Relaxed structures: In0.375Al0.625N/GaN on ZnO(10−10)

Each layer is strained to the substrate's lattice, and an alloy is one quasirandom cell.

A superlattice of the two layers (Al20Ga32In12N64), relaxed in r2SCAN:
128
Lattice="10.428 0 0 0 6.456 0 0 0 22.3357" pbc="T T T"
In 9.078 1.62 0.934
Al 3.956 4.826 0.949
In 9.082 4.833 0.916
Al 3.958 1.636 0.963
N 5.868 1.612 1.03
N 0.779 1.778 0.967
N 0.779 4.673 0.962
N 5.864 4.853 0.976
N 3.439 0.001 1.719
Al 1.453 3.228 1.937
N 3.363 3.233 1.93
N 8.209 3.23 1.912
Al 6.366 3.261 1.921
Al 6.482 6.432 1.915
In 1.329 6.452 1.938
N 8.392 6.45 2.085
In 9.203 3.263 3.745
N 5.755 3.383 3.733
N 5.98 6.324 3.713
N 0.924 3.23 3.805
Al 3.858 3.256 3.829
In 3.896 6.441 3.79
Al 9.113 6.431 3.832
N 0.65 6.434 3.973
N 8.593 1.511 4.698
In 6.487 1.643 4.73
Al 6.474 4.846 4.727
N 8.359 4.946 4.693
Al 1.358 1.601 4.782
N 3.268 1.73 4.828
Al 1.359 4.843 4.794
N 3.237 4.734 4.85
N 0.833 1.474 6.588
Al 3.918 1.623 6.635
Al 3.956 4.838 6.613
N 5.881 4.84 6.613
N 0.773 4.98 6.58
In 9.129 1.587 6.708
In 9.06 4.861 6.67
N 5.811 1.628 6.756
N 3.437 3.242 7.436
Al 6.345 0.018 7.603
In 1.332 3.239 7.635
Al 6.465 3.217 7.603
Al 1.437 6.444 7.562
N 3.349 6.445 7.564
N 8.191 0 7.686
N 8.382 3.225 7.827
N 5.739 0.139 9.415
N 5.983 3.11 9.403
N 0.874 6.45 9.414
Al 3.834 0.018 9.462
In 9.164 0.023 9.53
In 3.894 3.212 9.497
Al 9.1 3.204 9.587
N 0.622 3.206 9.665
Al 1.296 1.579 10.438
Al 6.49 1.614 10.382
Al 1.293 4.856 10.438
In 6.506 4.876 10.418
N 3.197 4.974 10.45
N 3.166 1.479 10.457
N 8.384 1.727 10.506
N 8.612 4.72 10.52
N 0.642 1.589 12.222
N 5.869 1.612 12.201
N 0.695 4.854 12.245
Ga 3.896 1.585 12.267
Ga 9.096 1.629 12.301
Ga 9.157 4.82 12.341
Ga 3.852 4.865 12.305
N 5.796 4.842 12.415
Ga 1.292 0.007 13.186
N 3.247 0.014 13.224
Ga 6.494 0.018 13.205
Ga 1.291 3.211 13.157
N 3.249 3.209 13.169
Ga 6.493 3.208 13.202
N 8.464 3.225 13.224
N 8.466 6.453 13.181
N 0.644 -0.001 15.026
Ga 3.902 0.004 15.049
Ga 9.108 0 15.021
N 0.654 3.223 15.014
Ga 3.894 3.221 15.026
N 5.855 3.213 15.047
Ga 9.114 3.223 15.04
N 5.863 0.014 15.051
Ga 1.295 1.61 15.933
N 3.254 1.615 15.95
N 8.468 1.609 15.917
Ga 1.296 4.841 15.927
N 3.259 4.838 15.94
Ga 6.501 4.84 15.936
N 8.465 4.843 15.911
Ga 6.505 1.615 15.958
Ga 9.117 1.611 17.742
Ga 9.114 4.844 17.738
N 0.653 1.608 17.779
Ga 3.899 1.613 17.793
N 5.859 1.613 17.797
N 0.653 4.846 17.775
Ga 3.9 4.843 17.788
N 5.862 4.843 17.786
N 8.471 -0.001 18.616
N 8.469 3.227 18.611
Ga 6.506 0.001 18.695
Ga 1.296 3.228 18.671
N 3.256 3.229 18.694
Ga 6.508 3.228 18.688
Ga 1.296 6.454 18.699
N 3.256 6.455 18.711
Ga 9.117 0.002 20.438
Ga 9.111 3.225 20.436
N 5.848 0.005 20.538
N 0.656 3.226 20.51
Ga 3.906 3.228 20.532
N 5.855 3.226 20.532
N 0.669 0 20.573
Ga 3.898 0.002 20.563
N 8.416 1.608 21.265
N 8.417 4.848 21.253
Ga 1.342 1.645 21.447
Ga 1.341 4.809 21.442
Ga 6.468 4.842 21.434
N 3.309 1.633 21.5
Ga 6.467 1.617 21.459
N 3.304 4.825 21.493
